Relaxed point defects in MgCd7O8 (P3m1)

Each is one defect in a periodic cell, named by the atoms that it adds and removes. Nearby atoms may have rearranged, and its site needn't be the most stable one. Unless it was free, the lattice is the bulk crystal's, which may come from another functional.

Ni in place of one Mg atom (Cd42Mg5NiO48, charge +1, atomic moments summing to 2.8 μB), relaxed in HSE06:
96
Lattice="0 0 -11.1953 0 -12.4411 0 -10.7743 -6.2206 0" pbc="T T T"
Ni -0.002 -0.001 -11.191
O 0.001 0.001 -9.33
O -7.182 -12.441 -9.247
O -3.589 -6.222 -9.247
O -8.968 -15.568 -9.045
O -10.773 -12.416 -9.036
O -3.578 -12.425 -9.045
O -8.997 -9.329 -9.045
O -5.367 -9.342 -9.035
O -1.803 -9.349 -9.046
O -7.193 -6.204 -9.045
O -5.408 -3.123 -9.036
O -1.776 -3.109 -9.044
Cd -7.185 -14.461 -8.418
Cd -8.93 -11.427 -8.419
Cd -5.428 -11.434 -8.42
Cd -1.768 -11.42 -8.41
Cd -7.174 -8.298 -8.426
Cd 0.001 -8.284 -8.431
Cd -3.586 -8.243 -8.42
Cd -9.003 -5.197 -8.412
Cd -5.341 -5.215 -8.42
Cd -1.842 -5.206 -8.418
Cd -3.6 -2.078 -8.428
Cd 0 -2.042 -8.415
O -7.187 -14.356 -6.199
O -8.837 -11.481 -6.2
O -5.52 -11.493 -6.201
O -1.646 -11.494 -6.212
O -7.187 -8.295 -6.22
O 0.001 -8.303 -6.224
O -3.584 -8.138 -6.2
O -9.124 -5.271 -6.214
O -5.25 -5.273 -6.201
O -1.936 -5.262 -6.199
O -3.586 -2.075 -6.222
O 0.001 -1.904 -6.216
Cd -10.773 -12.411 -5.66
Cd -5.356 -9.351 -5.66
Cd -5.417 -3.131 -5.661
Cd -8.948 -15.57 -5.643
Mg -7.182 -12.442 -5.613
Cd -3.59 -12.411 -5.642
Cd -1.824 -9.351 -5.643
Cd -9.01 -9.348 -5.642
Mg -10.771 -6.223 -5.612
Cd -7.182 -6.19 -5.642
Mg -3.59 -6.224 -5.613
Cd -1.764 -3.128 -5.645
O -10.771 -6.222 -3.65
O -7.182 -12.44 -3.647
O -3.591 -6.223 -3.647
O -8.959 -15.574 -3.418
O -3.578 -12.412 -3.417
O -1.814 -9.355 -3.417
O -9.011 -9.335 -3.417
O -5.365 -9.344 -3.442
O -7.193 -6.191 -3.417
O 0.001 -6.194 -3.441
O -5.41 -3.125 -3.443
O -1.764 -3.114 -3.42
Cd -7.175 -8.298 -2.873
Cd 0.001 -8.284 -2.871
Cd -3.599 -2.079 -2.873
Cd -7.179 -14.46 -2.828
Cd -8.932 -11.432 -2.828
Cd -5.434 -11.429 -2.826
Cd -1.74 -11.436 -2.836
Cd -3.594 -8.242 -2.826
Cd -9.029 -5.213 -2.834
Cd -5.338 -5.21 -2.827
Cd -1.842 -5.212 -2.829
Cd 0 -2.013 -2.829
O -10.773 -14.522 -0.656
O -7.187 -8.293 -0.658
O -3.585 -2.073 -0.659
O -7.19 -14.363 -0.602
O -8.841 -11.477 -0.601
O -5.511 -11.49 -0.601
O -1.551 -11.543 -0.567
O -3.582 -8.144 -0.601
O -10.769 -8.017 -0.562
O -9.225 -5.328 -0.565
O -5.258 -5.27 -0.601
O -1.93 -5.253 -0.603
Cd -5.364 -9.346 -0.054
Cd 0.001 -6.195 -0.055
Cd -5.409 -3.126 -0.055
Cd -8.961 -15.546 -0.049
Mg -7.18 -12.442 -0.014
Cd -3.602 -12.435 -0.049
Cd -8.975 -9.351 -0.048
Cd -1.81 -9.323 -0.049
Cd -7.168 -6.213 -0.05
Mg -3.589 -6.222 -0.014
Cd -1.794 -3.127 -0.048

Ni in place of one Mg atom (Cd42Mg5NiO48, atomic moments summing to 1.9 μB), relaxed in HSE06:
96
Lattice="0 0 -11.1953 0 -12.4411 0 -10.7743 -6.2206 0" pbc="T T T"
O -10.769 -6.228 -9.29
O -7.176 -12.437 -9.244
O -3.597 -6.222 -9.244
O -8.958 -15.545 -9.023
O -3.587 -12.416 -9.035
O -8.991 -9.346 -9.025
O -5.376 -9.336 -9.03
O -1.815 -9.332 -9.028
O -7.185 -6.195 -9.034
O 0.001 -6.193 -9.034
O -5.401 -3.117 -9.031
O -1.789 -3.129 -9.021
Cd -0.004 -2.017 -8.45
Cd -9.038 -17.646 -8.447
Cd -7.176 -14.456 -8.415
Cd -3.591 -14.506 -8.433
Cd -8.928 -11.433 -8.415
Cd -5.424 -11.426 -8.419
Cd -1.73 -11.433 -8.449
Cd -7.187 -8.285 -8.433
Cd -0.002 -8.287 -8.44
Cd -3.595 -8.242 -8.417
Cd -5.346 -5.208 -8.419
Cd -1.846 -5.217 -8.413
O -7.18 -14.352 -6.196
O -8.832 -11.487 -6.195
O -5.52 -11.489 -6.198
O -1.646 -11.49 -6.22
O -7.182 -8.293 -6.222
O 0 -8.294 -6.229
O -3.589 -8.135 -6.196
O -9.123 -5.268 -6.219
O -5.25 -5.27 -6.198
O -1.939 -5.269 -6.194
O -3.591 -2.072 -6.223
O 0.001 -1.911 -6.223
Cd -8.95 -15.574 -5.661
Cd -10.772 -12.408 -5.656
Cd -1.821 -9.356 -5.657
Cd -9.013 -9.344 -5.656
Cd -5.358 -9.35 -5.651
Cd -5.414 -3.13 -5.652
Cd -1.761 -3.125 -5.66
Mg -7.176 -12.442 -5.606
Cd -3.578 -12.405 -5.649
Mg -10.771 -6.226 -5.62
Cd -7.192 -6.185 -5.647
Mg -3.595 -6.225 -5.606
O -10.769 -6.233 -3.654
O -7.174 -12.441 -3.644
O -3.598 -6.226 -3.643
O -8.959 -15.561 -3.444
O -10.773 -12.414 -3.44
O -3.576 -12.411 -3.429
O -9.003 -9.341 -3.438
O -5.372 -9.341 -3.434
O -1.813 -9.348 -3.439
O -7.195 -6.19 -3.428
O -5.404 -3.122 -3.436
O -1.776 -3.124 -3.443
Cd -3.588 -14.512 -2.861
Cd -7.188 -8.29 -2.859
Cd 0 -8.291 -2.861
Cd -9.038 -17.643 -2.804
Cd -7.183 -14.465 -2.821
Cd -8.928 -11.43 -2.826
Cd -5.423 -11.43 -2.817
Cd -1.729 -11.432 -2.803
Cd -3.589 -8.249 -2.819
Cd -5.347 -5.211 -2.818
Cd -1.844 -5.21 -2.827
Cd -0.004 -2.028 -2.803
O -0.001 -8.275 -0.651
O -9.133 -17.664 -0.582
O -7.176 -14.351 -0.602
O -8.826 -11.497 -0.605
O -5.508 -11.491 -0.596
O -1.617 -11.477 -0.584
O -7.184 -8.295 -0.644
O -3.589 -8.143 -0.599
O -5.257 -5.273 -0.598
O -1.948 -5.284 -0.607
O -3.597 -2.077 -0.648
O -0.018 -1.978 -0.579
Cd -3.561 -12.415 -0.056
Cd -5.361 -9.349 -0.054
Ni -10.754 -6.261 -0.054
Cd -7.203 -6.189 -0.054
Cd 0.001 -6.178 -0.057
Cd -5.415 -3.131 -0.054
Cd -8.959 -15.539 -0.044
Mg -7.169 -12.443 -0.012
Cd -8.991 -9.365 -0.044
Cd -1.805 -9.344 -0.049
Mg -3.601 -6.233 -0.011
Cd -1.8 -3.154 -0.04

Ni in place of one Mg atom (Cd42Mg5NiO48, charge -2, atomic moments summing to 1.9 μB), relaxed in HSE06:
96
Lattice="0 0 -11.1953 0 -12.4411 0 -10.7743 -6.2206 0" pbc="T T T"
O -10.773 -18.647 -9.306
O -7.192 -12.441 -9.245
O -3.58 -6.222 -9.246
O -8.954 -15.563 -9.028
O -10.773 -12.432 -9.03
O -3.609 -12.429 -9.02
O -9 -9.342 -9.035
O -5.363 -9.346 -9.033
O -1.817 -9.347 -9.032
O -7.161 -6.209 -9.018
O -5.41 -3.126 -9.034
O -1.773 -3.124 -9.034
Cd -9.02 -5.224 -8.454
Cd 0 -1.996 -8.456
Cd -7.181 -14.461 -8.411
Cd -8.941 -11.429 -8.414
Cd -5.445 -11.432 -8.409
Cd -1.751 -11.447 -8.45
Cd -7.182 -8.307 -8.438
Cd 0 -8.306 -8.436
Cd -3.589 -8.243 -8.414
Cd -5.325 -5.212 -8.408
Cd -1.831 -5.21 -8.414
Cd -3.591 -2.086 -8.441
O -7.186 -14.346 -6.192
O -8.838 -11.482 -6.194
O -5.536 -11.487 -6.192
O -1.648 -11.492 -6.226
O -7.184 -8.299 -6.228
O 0 -8.298 -6.224
O -3.586 -8.126 -6.194
O -9.124 -5.27 -6.23
O -5.236 -5.268 -6.19
O -1.934 -5.262 -6.194
O -3.591 -2.078 -6.231
O 0 -1.893 -6.228
Cd -8.95 -15.579 -5.654
Cd -3.588 -12.408 -5.665
Cd -1.823 -9.359 -5.651
Cd -9.018 -9.338 -5.653
Cd -7.186 -6.186 -5.665
Cd -1.756 -3.117 -5.655
Mg -10.772 -18.655 -5.623
Cd -5.416 -15.567 -5.648
Cd -10.773 -12.413 -5.643
Mg -7.189 -12.439 -5.605
Cd -5.357 -9.345 -5.649
Mg -3.583 -6.219 -5.605
O -10.77 -18.648 -3.661
O -7.192 -12.441 -3.645
O -3.579 -6.222 -3.645
O -8.955 -15.578 -3.436
O -10.773 -12.429 -3.426
O -3.596 -12.425 -3.448
O -1.816 -9.358 -3.433
O -9.01 -9.336 -3.435
O -5.362 -9.345 -3.433
O -7.176 -6.203 -3.448
O -5.409 -3.126 -3.433
O -1.763 -3.116 -3.437
Cd -10.772 -14.529 -2.852
Cd -7.182 -8.3 -2.857
Cd -3.59 -2.081 -2.856
Cd -7.186 -14.463 -2.82
Cd -8.938 -11.424 -2.815
Cd -5.434 -11.437 -2.824
Cd -1.758 -11.447 -2.81
Cd -3.585 -8.244 -2.819
Cd -9.012 -5.223 -2.805
Cd -5.337 -5.218 -2.825
Cd -1.834 -5.205 -2.817
Cd 0 -2.001 -2.805
O -7.186 -14.341 -0.6
O -8.846 -11.473 -0.595
O -5.551 -11.487 -0.605
O -1.713 -11.509 -0.585
O -7.173 -8.305 -0.646
O 0.001 -8.309 -0.638
O -3.585 -8.124 -0.599
O -9.052 -5.279 -0.58
O -5.219 -5.267 -0.606
O -1.926 -5.254 -0.597
O -3.603 -2.086 -0.646
O -0.005 -1.865 -0.588
Ni -10.771 -18.609 -0.063
Cd -10.773 -12.42 -0.053
Cd -5.351 -9.351 -0.055
Cd -9.013 -9.323 -0.055
Cd -5.424 -3.132 -0.055
Cd -1.765 -3.105 -0.054
Cd -8.945 -15.566 -0.045
Mg -7.198 -12.434 -0.01
Cd -3.635 -12.434 -0.04
Cd -1.826 -9.353 -0.049
Cd -7.134 -6.213 -0.037
Mg -3.573 -6.215 -0.011

Ni in place of one Mg atom (Cd42Mg5NiO48, charge +2, atomic moments summing to 1.8 μB), relaxed in HSE06:
96
Lattice="0 0 -11.1953 0 -12.4411 0 -10.7743 -6.2206 0" pbc="T T T"
Ni 0.001 0.001 -11.193
O 0.001 0 -9.331
O -7.184 -12.445 -9.246
O -3.587 -6.223 -9.246
O -8.97 -15.568 -9.044
O -10.773 -12.418 -9.027
O -3.578 -12.427 -9.043
O -8.994 -9.33 -9.042
O -5.369 -9.342 -9.029
O -1.801 -9.349 -9.044
O -7.194 -6.205 -9.043
O -5.404 -3.122 -9.028
O -1.779 -3.11 -9.043
Cd -7.187 -14.464 -8.422
Cd -8.926 -11.427 -8.42
Cd -5.429 -11.438 -8.425
Cd -1.766 -11.422 -8.41
Cd -7.175 -8.296 -8.422
Cd 0.001 -8.287 -8.43
Cd -3.585 -8.244 -8.424
Cd -9.006 -5.202 -8.412
Cd -5.343 -5.218 -8.425
Cd -1.845 -5.207 -8.419
Cd -3.597 -2.076 -8.424
Cd 0.001 -2.043 -8.419
O -10.773 -14.523 -6.22
O -7.19 -14.361 -6.199
O -8.836 -11.479 -6.198
O -5.519 -11.492 -6.202
O -1.648 -11.491 -6.207
O -7.187 -8.293 -6.212
O -10.773 -8.129 -6.215
O -3.581 -8.14 -6.2
O -9.123 -5.27 -6.209
O -5.252 -5.272 -6.202
O -1.935 -5.258 -6.197
O -3.585 -2.073 -6.214
Cd -10.772 -12.404 -5.673
Cd -5.354 -9.353 -5.673
Cd -5.418 -3.133 -5.673
Cd -8.948 -15.572 -5.648
Mg -7.18 -12.443 -5.615
Cd -3.591 -12.405 -5.645
Cd -1.824 -9.351 -5.647
Cd -9.009 -9.349 -5.647
Mg -10.773 -6.224 -5.614
Cd -7.181 -6.184 -5.645
Mg -3.591 -6.223 -5.615
Cd -1.762 -3.128 -5.648
O -7.181 -12.443 -3.644
O -10.772 -6.225 -3.648
O -3.59 -6.222 -3.644
O -5.365 -9.344 -3.45
O -8.962 -15.575 -3.418
O -10.773 -12.414 -3.448
O -3.579 -12.411 -3.416
O -1.81 -9.355 -3.417
O -9.01 -9.335 -3.418
O -7.193 -6.189 -3.415
O -5.407 -3.125 -3.45
O -1.764 -3.114 -3.419
Cd -3.599 -14.516 -2.873
Cd -7.174 -8.295 -2.874
Cd 0.001 -8.28 -2.868
Cd -7.177 -14.464 -2.826
Cd -8.931 -11.433 -2.824
Cd -5.434 -11.428 -2.821
Cd -1.739 -11.439 -2.83
Cd -10.773 -8.232 -2.819
Cd -3.595 -8.243 -2.826
Cd -9.032 -5.218 -2.829
Cd -5.337 -5.209 -2.82
Cd -1.84 -5.213 -2.826
O -7.182 -8.294 -0.666
O 0.001 -8.297 -0.66
O -3.59 -2.073 -0.665
O -7.191 -14.367 -0.607
O -8.844 -11.473 -0.605
O -5.512 -11.489 -0.603
O -1.55 -11.545 -0.568
O -3.581 -8.146 -0.607
O -9.223 -5.325 -0.567
O -5.26 -5.268 -0.602
O -1.928 -5.253 -0.606
O 0 -1.796 -0.561
Cd -8.964 -15.546 -0.048
Cd -10.773 -12.411 -0.048
Mg -7.183 -12.443 -0.015
Cd -3.601 -12.433 -0.049
Cd -8.974 -9.345 -0.047
Cd -5.363 -9.345 -0.05
Cd -1.81 -9.326 -0.049
Cd -7.171 -6.214 -0.049
Mg -3.589 -6.222 -0.015
Cd -5.41 -3.125 -0.049
Cd -1.798 -3.126 -0.048

Ni in place of one Mg atom (Cd42Mg5NiO48, charge +4, atomic moments summing to 1.9 μB), relaxed in HSE06:
96
Lattice="0 0 -11.1953 0 -12.4411 0 -10.7743 -6.2206 0" pbc="T T T"
Ni 0 0.001 -11.193
O -10.773 -6.222 -9.332
O -7.186 -12.442 -9.239
O -3.584 -6.223 -9.241
O -8.969 -15.566 -9.044
O -10.773 -12.422 -9.025
O -3.588 -12.428 -9.044
O -8.991 -9.33 -9.041
O -5.37 -9.339 -9.027
O -1.799 -9.345 -9.044
O -7.184 -6.209 -9.046
O -5.401 -3.12 -9.026
O -1.784 -3.111 -9.04
Cd -10.773 -14.512 -8.423
Cd -7.188 -14.465 -8.42
Cd -3.593 -14.513 -8.417
Cd -8.929 -11.424 -8.414
Cd -5.43 -11.439 -8.418
Cd -1.76 -11.43 -8.413
Cd -10.773 -8.259 -8.416
Cd -7.181 -8.294 -8.418
Cd -3.581 -8.247 -8.419
Cd -9.012 -5.21 -8.415
Cd -5.34 -5.22 -8.419
Cd -1.842 -5.206 -8.414
O -10.773 -14.521 -6.224
O -7.189 -14.359 -6.206
O -8.839 -11.474 -6.202
O -5.517 -11.491 -6.204
O -1.653 -11.489 -6.216
O -7.182 -8.296 -6.221
O -3.584 -8.141 -6.206
O -9.119 -5.269 -6.218
O -5.254 -5.271 -6.205
O -1.934 -5.254 -6.202
O -3.589 -2.075 -6.22
O 0.001 -1.91 -6.22
Cd -8.948 -15.574 -5.654
Cd -5.35 -9.354 -5.67
Cd -1.824 -9.353 -5.65
Cd 0 -6.185 -5.678
Cd -5.422 -3.134 -5.675
Mg -7.184 -12.441 -5.614
Cd -3.587 -12.406 -5.646
Cd -9.012 -9.347 -5.645
Cd -7.185 -6.184 -5.648
Mg -3.589 -6.221 -5.615
Cd -1.76 -3.127 -5.646
Mg 0.001 0 -5.62
O -10.773 -6.226 -3.65
O -7.185 -12.44 -3.635
O -3.586 -6.221 -3.636
O -8.96 -15.576 -3.416
O -10.772 -12.417 -3.448
O -3.584 -12.415 -3.417
O -1.807 -9.356 -3.415
O -9.007 -9.332 -3.415
O -5.365 -9.341 -3.446
O -7.189 -6.194 -3.419
O -5.407 -3.124 -3.447
O -1.769 -3.114 -3.414
Cd -3.598 -14.515 -2.864
Cd -7.176 -8.297 -2.865
Cd 0.001 -8.282 -2.868
Cd -7.179 -14.463 -2.822
Cd -8.935 -11.428 -2.818
Cd -5.432 -11.428 -2.818
Cd -1.737 -11.445 -2.824
Cd -3.591 -8.246 -2.822
Cd -9.036 -5.225 -2.824
Cd -5.339 -5.211 -2.819
Cd -1.836 -5.21 -2.819
Cd 0 -2.008 -2.814
O -10.773 -14.511 -0.665
O -7.176 -8.298 -0.66
O -3.597 -2.077 -0.659
O -7.194 -14.369 -0.605
O -8.847 -11.464 -0.601
O -5.507 -11.488 -0.6
O -1.55 -11.548 -0.566
O -3.578 -8.15 -0.604
O -9.222 -5.327 -0.566
O -5.264 -5.268 -0.602
O -1.925 -5.244 -0.602
O 0 -1.793 -0.561
Cd -8.97 -15.553 -0.06
Cd -3.594 -12.432 -0.056
Cd -8.982 -9.338 -0.055
Cd -5.355 -9.349 -0.056
Cd -1.802 -9.333 -0.059
Cd -7.178 -6.211 -0.058
Cd 0.001 -6.188 -0.057
Cd -5.417 -3.129 -0.056
Cd -1.791 -3.118 -0.055
Mg -7.185 -12.44 -0.018
Mg -3.587 -6.22 -0.021

Ni in place of one Mg atom (Cd42Mg5NiO48, charge -1, atomic moments summing to 2.4 μB), loosely relaxed in HSE06:
96
Lattice="0 0 -11.1953 0 -12.4411 0 -10.7743 -6.2206 0" pbc="T T T"
O -10.769 -6.232 -9.294
O -7.175 -12.44 -9.245
O -3.598 -6.225 -9.244
O -8.96 -15.551 -9.023
O -10.773 -12.413 -9.029
O -3.584 -12.419 -9.036
O -8.992 -9.347 -9.025
O -5.372 -9.341 -9.029
O -1.812 -9.34 -9.029
O -7.188 -6.198 -9.035
O -5.405 -3.123 -9.03
O -1.788 -3.131 -9.02
Cd -9.032 -17.646 -8.446
Cd -7.177 -14.459 -8.415
Cd -3.596 -14.511 -8.435
Cd -8.925 -11.437 -8.413
Cd -5.424 -11.431 -8.419
Cd -1.736 -11.434 -8.447
Cd -7.183 -8.29 -8.435
Cd -0.002 -8.287 -8.438
Cd -3.593 -8.245 -8.417
Cd -5.346 -5.213 -8.418
Cd -1.848 -5.221 -8.412
Cd -0.004 -2.029 -8.445
O -3.591 -14.512 -6.227
O -7.181 -14.35 -6.195
O -8.831 -11.486 -6.193
O -5.521 -11.488 -6.197
O -1.643 -11.492 -6.222
O -7.184 -8.291 -6.226
O -0.001 -8.294 -6.23
O -3.59 -8.133 -6.196
O -9.127 -5.269 -6.222
O -5.249 -5.27 -6.197
O -1.94 -5.268 -6.193
O 0.001 -1.906 -6.223
Cd -8.952 -15.572 -5.661
Cd -10.772 -12.41 -5.651
Cd -1.821 -9.355 -5.657
Cd -9.01 -9.342 -5.653
Cd -5.412 -3.128 -5.651
Cd -1.765 -3.123 -5.659
Mg -7.176 -12.44 -5.607
Cd -3.579 -12.406 -5.649
Cd -5.361 -9.347 -5.65
Mg -10.771 -6.226 -5.613
Cd -7.193 -6.186 -5.648
Mg -3.595 -6.224 -5.607
O -7.174 -12.44 -3.646
O -10.767 -6.233 -3.65
O -3.597 -6.225 -3.645
O -8.958 -15.563 -3.444
O -10.772 -12.411 -3.436
O -3.576 -12.411 -3.429
O -9.002 -9.342 -3.436
O -5.367 -9.343 -3.433
O -1.813 -9.35 -3.44
O -7.195 -6.19 -3.429
O -5.408 -3.125 -3.435
O -1.777 -3.124 -3.442
Cd -3.593 -14.514 -2.861
Cd -7.183 -8.292 -2.859
Cd 0 -8.289 -2.862
Cd -9.034 -17.643 -2.813
Cd -7.183 -14.461 -2.822
Cd -8.926 -11.432 -2.822
Cd -5.425 -11.432 -2.817
Cd -1.731 -11.432 -2.812
Cd -3.588 -8.246 -2.819
Cd -5.343 -5.213 -2.819
Cd -1.846 -5.213 -2.824
Cd -0.005 -2.03 -2.813
O -0.002 -8.274 -0.654
O -9.125 -17.658 -0.585
O -3.595 -14.509 -0.649
O -7.172 -14.344 -0.603
O -8.824 -11.498 -0.602
O -5.51 -11.483 -0.596
O -1.619 -11.476 -0.587
O -7.19 -8.285 -0.646
O -3.592 -8.14 -0.599
O -5.251 -5.267 -0.598
O -1.95 -5.288 -0.605
O -0.02 -1.987 -0.585
Cd -10.773 -12.402 -0.052
Cd -3.57 -12.413 -0.054
Cd -5.37 -9.34 -0.051
Ni -10.751 -6.26 -0.062
Cd -7.192 -6.187 -0.052
Cd -5.411 -3.123 -0.052
Cd -8.958 -15.522 -0.042
Mg -7.166 -12.44 -0.01
Cd -8.983 -9.367 -0.042
Cd -1.806 -9.332 -0.048
Mg -3.602 -6.233 -0.01
Cd -1.813 -3.159 -0.037
